Relaxed structures from a DFT study of WF6 adsorbed on bare α-Al2O3(0001)

They can include metastable forms and reference structures, such as a clean host or a free molecule. Learned potentials proposed many of the starting structures, and made any amorphous part.

A slab (Al56F6O84W), relaxed in r2SCAN+rVV10 with the first 35 atoms held:
147
Lattice="12.5758 0 0 -6.2879 10.891 0 0 0 28" pbc="T T F"
Al 0.001 0 5
Al 8.085 1.556 5
Al 3.594 3.112 5
Al -0.897 4.668 5
Al 7.187 6.224 5
Al 2.696 7.78 5
Al -1.796 9.335 5
O 11.002 0.59 5.137
O 1.299 1.069 5.137
O 3.871 1.453 5.137
O 6.511 2.146 5.137
O 9.383 2.625 5.137
O -0.621 3.009 5.137
O 2.019 3.702 5.137
O 4.892 4.181 5.137
O 7.464 4.565 5.137
O -2.472 5.258 5.137
O 0.401 5.737 5.137
O 2.972 6.121 5.137
O 5.612 6.814 5.137
O -4.091 7.293 5.137
O -1.519 7.677 5.137
O 1.121 8.369 5.137
O 3.994 8.848 5.137
O 6.565 9.233 5.137
O -3.37 9.925 5.137
O -0.498 10.404 5.137
O 2.074 10.789 5.137
Al 5.391 1.038 6.002
Al 0.899 2.594 6.002
Al 8.984 4.149 6.002
Al 4.492 5.705 6.002
Al 0.001 7.261 6.002
Al -4.49 8.817 6.002
Al 3.594 10.373 6.002
Al 2.696 0.522 6.281
Al 10.779 2.071 6.281
Al 6.287 3.627 6.283
Al 1.803 5.187 6.283
Al -2.694 6.745 6.279
Al 5.388 8.301 6.28
Al 0.9 9.852 6.288
O 4.273 0.064 7.283
O 6.789 0.555 7.285
O 9.589 0.933 7.273
O -0.214 1.627 7.268
O 2.308 2.122 7.278
O 5.107 2.485 7.283
O 7.868 3.177 7.287
O 10.384 3.678 7.285
O 0.624 4.053 7.278
O 3.387 4.725 7.282
O 5.895 5.219 7.28
O 8.699 5.599 7.291
O -1.112 6.286 7.292
O 1.399 6.776 7.286
O 4.208 7.154 7.276
O 6.966 7.844 7.266
O -3.089 8.337 7.287
O -0.295 8.705 7.295
O 2.482 9.396 7.271
O 4.989 9.903 7.265
O -4.773 10.273 7.278
Al 7.166 6.224 8.148
Al 12.565 0.012 8.16
Al 8.088 1.547 8.177
Al 3.604 3.108 8.182
Al -0.878 4.661 8.15
Al 2.701 7.78 8.167
Al -1.803 9.351 8.175
Al 5.398 1.029 8.598
Al 0.92 2.594 8.587
Al 8.977 4.122 8.596
Al 4.489 5.697 8.593
Al 0.027 7.262 8.622
Al -4.523 8.859 8.593
Al 3.592 10.369 8.587
O 1.122 0.978 9.443
O -0.602 3.229 9.445
O 8.254 7.199 9.413
O 1.32 8.267 9.447
O 6.536 9.458 9.423
O 8.37 0.091 9.48
O 11.172 0.491 9.458
O 3.887 1.645 9.485
O 6.695 2.032 9.478
O 9.202 2.51 9.456
O 2.207 3.597 9.484
O 4.732 4.08 9.488
O 7.512 4.8 9.518
O -2.265 5.173 9.476
O 0.186 5.649 9.528
O 2.985 6.322 9.46
O 5.792 6.693 9.468
O -1.535 7.849 9.509
O 3.818 8.753 9.471
O -3.175 9.757 9.5
O -0.691 10.28 9.479
Al -2.791 6.754 10.139
Al 10.78 2.072 10.449
Al 2.695 0.49 10.477
Al 6.315 3.626 10.497
Al 1.815 5.201 10.501
Al 5.418 8.312 10.468
Al 0.885 9.816 10.473
Al 0.007 0.004 10.722
Al -0.85 4.636 10.726
Al 7.173 6.259 10.746
Al 2.716 7.768 10.729
Al 8.084 1.538 10.754
Al 3.61 3.105 10.766
Al -1.8 9.287 10.797
O -2.008 3.578 11.535
O -4.762 10.46 11.515
O 6.954 0.424 11.614
O 9.608 1.133 11.623
O -0.39 1.536 11.589
O 2.487 1.996 11.625
O 5.133 2.675 11.63
O 7.713 3.078 11.617
O 0.63 4.244 11.637
O 3.231 4.637 11.63
O 8.891 5.816 11.598
O 1.594 6.669 11.575
O 4.243 7.358 11.602
O 6.845 7.785 11.567
O -0.284 8.83 11.595
O 2.293 9.277 11.636
O 5.174 9.793 11.61
O -2.195 10.811 11.644
O 6.118 5.132 11.655
Al 5.38 1.008 11.817
Al 0.915 2.579 11.824
Al 4.525 5.708 11.828
O -3.023 8.103 11.755
Al 3.592 10.36 11.805
Al 9.021 4.05 12.06
O -1.218 6.239 12.108
Al -4.68 8.952 12.31
Al 0.341 7.448 12.42
W -2.641 6.7 13.212
F 9.392 4.651 13.646
F 8.215 6.781 13.869
F -4.728 9.23 13.94
F -2.158 8.306 13.955
F 0.48 7.501 14.059
F -1.783 6.147 14.735
